Relaxed structures: Ibam Ba2ZnAs2(110) on R-3m Ba2PCl(0001)

3 cells of Ba2ZnAs2(110) on 8 of Ba2PCl(0001), with [1-11] along [01-10]; the film is strained by +3.4% and −2.4% in the plane and +0.2% along its normal. The learned potential PET-MAD placed the film on the substrate, for up to three pairs of terminations. DFT then relaxed up to 6 Å on each side of the interface, with the rest of the substrate held and the rest of the film rigid, and the same atoms of each slab alone.

The interface (48 As, 96 Ba, 24 Cl, 24 P and 24 Zn atoms), relaxed in r2SCAN+rVV10:
216
Lattice="-6.9668 4.0223 0 -9.2891 -16.0892 0 0 0 60.48" pbc="T T F"
Cl -9.221 -10.767 6.989
Cl -6.899 -6.744 6.989
Cl -4.577 -2.722 6.989
Cl -2.254 1.3 6.989
Ba -11.499 -12.136 8.705
Ba -9.177 -8.114 8.705
Ba -6.854 -4.092 8.705
Ba -4.532 -0.069 8.705
Ba -7.07 -12.01 8.856
Ba -4.748 -7.987 8.856
Ba -2.426 -3.965 8.856
Ba -0.104 0.057 8.856
P -11.623 -9.384 10.419
P -9.3 -5.362 10.419
P -6.978 -1.339 10.419
P -4.656 2.683 10.419
P -9.284 -13.414 10.534
P -6.962 -9.391 10.534
P -4.64 -5.369 10.534
P -2.317 -1.347 10.534
Ba -13.892 -10.757 12.133
Ba -11.569 -6.734 12.133
Ba -9.247 -2.712 12.133
Ba -6.925 1.31 12.133
Ba -9.334 -10.703 12.163
Ba -7.011 -6.681 12.163
Ba -4.689 -2.659 12.163
Ba -2.367 1.364 12.163
Cl -11.611 -12.067 14.233
Cl -6.967 -12.067 14.233
Cl -9.289 -8.045 14.233
Cl -4.645 -8.045 14.233
Cl -6.967 -4.022 14.233
Cl -2.322 -4.022 14.233
Cl -4.645 0 14.233
Cl 0 0 14.233
Ba -9.289 -13.408 16.269
Ba -11.611 -9.385 16.269
Ba -6.967 -9.385 16.269
Ba -9.289 -5.363 16.269
Ba -4.645 -5.363 16.269
Ba -6.967 -1.341 16.269
Ba -2.322 -1.341 16.269
Ba -4.645 2.682 16.269
P -13.934 -10.726 17.954
P -9.289 -10.726 17.954
P -11.611 -6.704 17.954
P -6.967 -6.704 17.954
P -9.289 -2.682 17.954
P -4.645 -2.682 17.954
P -6.967 1.341 17.954
P -2.322 1.341 17.954
Ba -11.611 -12.067 19.639
Ba -6.967 -12.067 19.639
Ba -9.289 -8.045 19.639
Ba -4.645 -8.045 19.639
Ba -6.967 -4.022 19.639
Ba -2.322 -4.022 19.639
Ba -4.645 0 19.639
Ba 0 0 19.639
Cl -9.289 -13.408 21.675
Cl -11.611 -9.385 21.675
Cl -6.967 -9.385 21.675
Cl -9.289 -5.363 21.675
Cl -4.645 -5.363 21.675
Cl -6.967 -1.341 21.675
Cl -2.322 -1.341 21.675
Cl -4.645 2.682 21.675
Ba -9.374 -10.702 23.697
Ba -11.556 -6.706 23.698
Ba -6.987 -6.745 23.712
Ba -9.273 -2.666 23.709
Ba -4.591 -2.705 23.669
Ba -11.581 -14.735 23.804
Ba -14.01 -10.815 23.779
Ba -7.003 1.453 23.803
P -6.98 -12.084 25.215
P -4.658 0.014 25.236
P -6.921 -4.072 25.336
P -11.548 -3.988 25.329
P -11.685 -12.098 25.447
P -9.313 -8.069 25.488
P -2.353 -4.003 25.546
P -0.078 0.035 25.703
Ba -6.858 -1.376 26.802
Ba -6.873 -9.429 26.934
Ba -9.192 -13.093 27.067
Ba -11.735 -9.396 27.107
Ba -4.728 -5.437 27.131
Ba -9.244 -5.307 27.214
Ba -2.461 -1.357 27.29
Ba -4.732 2.579 27.316
Cl -11.69 -6.631 28.677
Cl -14.028 -10.711 28.814
Cl -6.636 -7.079 28.924
Cl -5.114 -0.34 29.017
Ba -9.308 -8.036 30.139
Ba -9.883 -14.785 30.212
Ba -8.287 -1.19 30.251
As -9.625 -11.277 30.619
As -8.923 -4.442 30.694
As -1.155 -1.85 30.7
Ba -5.173 -8.568 31.321
Ba -12.765 -10.956 31.641
Ba -4.306 -1.574 31.679
As -3.946 -4.857 31.968
As -3.153 1.784 32.04
As -11.685 -7.724 32.21
Zn -10.421 -12.855 32.631
Zn -9.556 -2.877 32.592
Zn -10.058 -9.591 32.71
Zn -9.684 -6.149 32.655
Zn -1.626 -0.175 32.685
Zn -8.904 0.601 32.688
As -8.748 -14.777 33.194
As -7.964 -8.067 33.151
As -7.226 -1.306 33.224
Ba -6.906 -4.739 33.429
Ba -6.093 1.963 33.515
Ba -7.649 -11.48 33.565
As -10.861 -11.174 34.512
As -10.16 -4.423 34.468
As -2.382 -1.724 34.526
Ba -11.341 -14.463 35.318
Ba -10.567 -7.76 35.318
Ba -9.793 -1.056 35.318
Ba -13.894 -10.885 36.028
Ba -6.153 -8.204 36.028
Ba -5.379 -1.5 36.028
As -13.53 -7.525 36.868
As -5.789 -4.843 36.868
As -5.015 1.861 36.868
Ba -9.789 -11.217 37.702
Ba -9.014 -4.513 37.702
Ba -1.274 -1.832 37.702
As -9.474 -14.635 38.155
As -8.7 -7.931 38.155
As -7.926 -1.227 38.155
Zn -14.773 -12.48 38.735
Zn -7.032 -9.798 38.735
Zn -14.372 -9.13 38.744
Zn -6.631 -6.449 38.744
Zn -6.258 -3.094 38.735
Zn -5.857 0.255 38.744
As -12.705 -10.989 39.323
As -4.964 -8.308 39.323
As -4.19 -1.604 39.323
Ba -11.618 -7.715 39.78
Ba -3.877 -5.033 39.78
Ba -3.103 1.671 39.78
As -7.875 -11.398 40.61
As -7.101 -4.694 40.61
As -6.327 2.01 40.61
Ba -15.253 -10.72 41.454
Ba -7.512 -8.038 41.454
Ba -6.737 -1.334 41.454
Ba -10.838 -11.164 42.164
Ba -10.064 -4.46 42.164
Ba -2.323 -1.779 42.164
As -11.249 -14.507 43.005
As -10.475 -7.803 43.005
As -9.701 -1.099 43.005
Ba -6.733 -11.496 43.839
Ba -5.959 -4.792 43.839
Ba -5.185 1.912 43.839
As -13.385 -10.891 44.292
As -5.644 -8.21 44.292
As -4.87 -1.506 44.292
Zn -11.718 -12.758 44.871
Zn -11.317 -9.409 44.881
Zn -10.944 -6.055 44.871
Zn -3.203 -3.373 44.871
Zn -10.543 -2.705 44.881
Zn -2.802 -0.024 44.881
As -9.649 -11.268 45.459
As -8.875 -4.564 45.459
As -1.134 -1.883 45.459
Ba -9.336 -14.697 45.917
Ba -8.562 -7.993 45.917
Ba -7.788 -1.29 45.917
As -11.786 -7.654 46.746
As -4.045 -4.972 46.746
As -3.271 1.731 46.746
Ba -12.197 -10.998 47.591
Ba -11.423 -4.295 47.591
Ba -3.682 -1.613 47.591
Ba -7.783 -11.442 48.301
Ba -7.009 -4.739 48.301
Ba -6.235 1.965 48.301
As -15.177 -10.771 49.109
As -7.436 -8.09 49.109
As -6.662 -1.386 49.109
Ba -11.52 -14.455 50.078
Ba -10.746 -7.751 50.078
Ba -3.005 -5.069 50.078
As -10.384 -11.149 50.456
As -9.61 -4.445 50.456
As -1.869 -1.764 50.456
Zn -8.734 -13.085 50.929
Zn -8.302 -9.636 50.942
Zn -7.96 -6.381 50.929
Zn -7.527 -2.932 50.942
Zn -7.186 0.323 50.929
Zn -6.753 3.772 50.942
As -6.708 -11.565 51.563
As -5.934 -4.861 51.563
As -5.16 1.843 51.563
Ba -13.356 -10.942 51.985
Ba -5.615 -8.261 51.985
Ba -4.841 -1.557 51.985
As -9.514 -14.637 52.828
As -8.739 -7.933 52.828
As -7.965 -1.229 52.828
Ba -9.117 -11.287 53.499
Ba -8.343 -4.583 53.499
Ba -7.569 2.121 53.499

The strained slab of Ibam Ba2ZnAs2(110) alone (48 As, 48 Ba and 24 Zn atoms), relaxed in r2SCAN+rVV10:
120
Lattice="-6.9668 4.0223 0 -9.2891 -16.0892 0 0 0 38.4" pbc="T T F"
Ba -10 -14.618 7.513
Ba -9.226 -7.914 7.513
Ba -8.452 -1.21 7.513
As -9.609 -11.259 8.177
As -8.835 -4.555 8.177
As -1.094 -1.873 8.177
Ba -12.74 -10.936 9.028
Ba -4.999 -8.254 9.028
Ba -4.225 -1.55 9.028
As -11.654 -7.624 9.441
As -3.913 -4.942 9.441
As -3.139 1.761 9.441
Zn -10.402 -12.825 10.066
Zn -10.057 -9.549 10.058
Zn -9.628 -6.121 10.066
Zn -9.283 -2.845 10.058
Zn -1.542 -0.164 10.058
Zn -8.854 0.583 10.066
As -8.729 -14.751 10.553
As -7.955 -8.047 10.553
As -7.181 -1.343 10.553
Ba -7.623 -11.442 10.908
Ba -6.849 -4.739 10.908
Ba -6.075 1.965 10.908
As -10.912 -11.109 11.907
As -10.137 -4.405 11.907
As -2.396 -1.723 11.907
Ba -11.344 -14.458 12.71
Ba -10.57 -7.754 12.71
Ba -9.796 -1.05 12.71
Ba -13.897 -10.879 13.42
Ba -6.156 -8.198 13.42
Ba -5.381 -1.494 13.42
As -13.533 -7.519 14.26
As -5.792 -4.837 14.26
As -5.018 1.867 14.26
Ba -9.791 -11.211 15.094
Ba -9.017 -4.508 15.094
Ba -1.276 -1.826 15.094
As -9.476 -14.629 15.547
As -8.702 -7.925 15.547
As -7.928 -1.221 15.547
Zn -14.776 -12.474 16.126
Zn -7.035 -9.792 16.126
Zn -14.375 -9.124 16.136
Zn -6.634 -6.443 16.136
Zn -6.261 -3.088 16.126
Zn -5.86 0.261 16.136
As -12.707 -10.984 16.715
As -4.967 -8.302 16.715
As -4.192 -1.598 16.715
Ba -11.62 -7.709 17.172
Ba -3.879 -5.027 17.172
Ba -3.105 1.676 17.172
As -7.877 -11.392 18.002
As -7.103 -4.688 18.002
As -6.329 2.016 18.002
Ba -15.255 -10.714 18.846
Ba -7.514 -8.032 18.846
Ba -6.74 -1.329 18.846
Ba -10.841 -11.158 19.556
Ba -10.067 -4.454 19.556
Ba -2.326 -1.773 19.556
As -11.251 -14.501 20.397
As -10.477 -7.797 20.397
As -9.703 -1.093 20.397
Ba -6.736 -11.49 21.231
Ba -5.962 -4.786 21.231
Ba -5.187 1.918 21.231
As -13.387 -10.885 21.684
As -5.646 -8.204 21.684
As -4.872 -1.5 21.684
Zn -11.72 -12.752 22.263
Zn -11.319 -9.403 22.273
Zn -10.946 -6.049 22.263
Zn -3.205 -3.367 22.263
Zn -10.545 -2.699 22.273
Zn -2.804 -0.018 22.273
As -9.652 -11.262 22.851
As -8.878 -4.558 22.851
As -1.137 -1.877 22.851
Ba -9.339 -14.691 23.309
Ba -8.565 -7.987 23.309
Ba -7.791 -1.284 23.309
As -11.789 -7.648 24.138
As -4.048 -4.966 24.138
As -3.273 1.737 24.138
Ba -12.2 -10.992 24.983
Ba -11.425 -4.289 24.983
Ba -3.685 -1.607 24.983
Ba -7.785 -11.437 25.693
Ba -7.011 -4.733 25.693
Ba -6.237 1.971 25.693
As -15.179 -10.766 26.501
As -7.438 -8.084 26.501
As -6.664 -1.38 26.501
Ba -11.523 -14.449 27.469
Ba -10.749 -7.745 27.469
Ba -3.008 -5.064 27.469
As -10.386 -11.143 27.848
As -9.612 -4.439 27.848
As -1.871 -1.758 27.848
Zn -8.737 -13.079 28.321
Zn -8.304 -9.63 28.334
Zn -7.963 -6.375 28.321
Zn -7.53 -2.926 28.334
Zn -7.189 0.329 28.321
Zn -6.756 3.778 28.334
As -6.711 -11.559 28.955
As -5.937 -4.855 28.955
As -5.163 1.849 28.955
Ba -13.359 -10.936 29.377
Ba -5.618 -8.255 29.377
Ba -4.844 -1.551 29.377
As -9.516 -14.631 30.22
As -8.742 -7.927 30.22
As -7.968 -1.223 30.22
Ba -9.12 -11.281 30.891
Ba -8.346 -4.577 30.891
Ba -7.572 2.127 30.891
